Relaxed structures: Al0.5Ga0.5P/Al0.0625Ga0.9375As0.8125P0.1875 on GaP(001)

Each layer is strained to the substrate's lattice, and an alloy is one quasirandom cell.

Bulk Al0.0625Ga0.9375As0.8125P0.1875, strained in its (001) plane (1 Al, 13 As, 15 Ga and 3 P atoms), relaxed in r2SCAN+rVV10:
32
Lattice="7.6863 0 0 0 7.6863 0 0 0 11.5223" pbc="T T T"
Ga 3.852 0.001 0.713
Al 7.678 0.048 0.668
Ga 7.643 3.802 0.716
Ga 3.887 3.84 0.758
As 1.913 3.836 2.148
P 5.774 3.835 2.148
As 1.909 0.006 2.151
As 5.778 0.005 2.152
Ga 1.924 1.93 3.614
Ga 5.763 1.965 3.563
Ga 5.771 5.719 3.554
Ga 1.918 5.756 3.604
As 3.86 1.938 5.043
As 7.67 1.937 5.041
As 3.86 5.747 5.043
As 7.671 5.748 5.041
Ga 3.852 0.006 6.481
Ga 7.678 -0.001 6.47
Ga 3.888 3.836 6.529
Ga 7.643 3.843 6.519
As 1.914 0.009 7.934
As 5.771 0.008 7.935
As 1.917 3.835 7.93
P 5.772 3.834 7.932
Ga 5.766 5.718 9.323
Ga 1.878 1.933 9.409
Ga 5.804 1.967 9.36
Ga 1.92 5.754 9.373
As 3.857 1.937 10.801
P 7.668 1.94 10.797
As 3.859 5.748 10.803
As 7.669 5.754 10.803

A superlattice of the two layers (14 Al, 20 As, 34 Ga and 28 P atoms), relaxed in r2SCAN:
96
Lattice="7.6863 0 0 0 7.6863 0 0 0 33.6853" pbc="T T T"
Ga 0 3.846 0.697
Ga 3.843 3.851 0.696
Ga 3.857 7.68 0.68
Al 7.677 7.684 0.696
P 1.928 7.684 2.044
P 1.923 3.845 2.059
P 5.764 3.844 2.06
P 5.762 7.685 2.064
Al 1.926 1.92 3.418
Al 5.761 1.924 3.428
Al 1.924 5.766 3.419
Ga 5.761 5.761 3.426
P 0.002 1.92 4.787
P 3.842 1.921 4.792
P 0.001 5.766 4.788
P 3.842 5.766 4.791
Al 3.845 -0.001 6.16
Al 0.001 3.845 6.152
Ga 3.845 3.847 6.157
Al 7.685 7.685 6.157
P 5.765 0 7.522
P 1.922 3.843 7.519
P 5.766 3.843 7.521
P 1.921 7.685 7.521
Al 1.922 1.922 8.884
Ga 5.762 1.923 8.888
Ga 1.922 5.761 8.886
Ga 5.763 5.763 8.886
P 0 1.921 10.248
P 3.841 1.92 10.249
P 0 5.766 10.248
P 3.842 5.766 10.247
Al 0.002 0 11.615
Ga 3.846 3.845 11.605
Ga 7.684 3.845 11.607
Ga 3.842 7.684 11.613
P 1.921 -0.001 12.989
P 1.923 3.843 12.968
P 5.763 3.842 12.971
P 5.765 7.685 12.974
Al 1.926 1.933 14.344
Al 5.759 1.921 14.335
Al 1.922 5.752 14.344
Ga 5.761 5.761 14.335
P 3.848 1.931 15.708
P 7.68 1.932 15.702
P 3.848 5.754 15.706
P 7.68 5.754 15.703
Al 0.001 0 17.047
Ga 3.887 3.845 17.088
Ga 7.644 3.843 17.088
Ga 3.842 7.683 17.057
As 1.924 3.846 18.502
P 5.763 3.844 18.499
As 1.917 7.683 18.52
As 5.769 7.683 18.502
Ga 5.762 1.964 19.905
Ga 5.759 5.72 19.913
Ga 1.925 1.933 19.962
Ga 1.928 5.753 19.972
As 3.862 1.94 21.393
As 7.669 1.938 21.387
As 3.862 5.746 21.413
As 7.668 5.747 21.392
Ga 3.852 0.011 22.837
Ga 7.677 0.001 22.821
Ga 3.889 3.831 22.888
Ga 7.643 3.841 22.872
As 1.913 0.011 24.288
As 5.772 0.01 24.29
As 1.916 3.833 24.286
P 5.773 3.832 24.287
Ga 5.805 1.967 25.716
Ga 5.766 5.719 25.676
Ga 1.92 5.755 25.728
Ga 1.878 1.933 25.767
As 3.858 1.937 27.157
P 7.667 1.942 27.152
As 3.861 5.748 27.158
As 7.668 5.753 27.157
Al 7.674 0.049 28.54
Ga 3.856 0.001 28.591
Ga 3.887 3.84 28.639
Ga 7.646 3.803 28.595
As 1.906 0.009 30.012
As 5.781 0.009 30.033
As 1.913 3.834 30.029
P 5.776 3.834 30.028
Ga 5.764 1.968 31.449
Ga 5.775 5.718 31.431
Ga 1.922 1.92 31.489
Ga 1.91 5.766 31.468
As 3.854 1.931 32.924
As 7.674 1.922 32.925
As 3.852 5.757 32.899
As 7.675 5.765 32.92
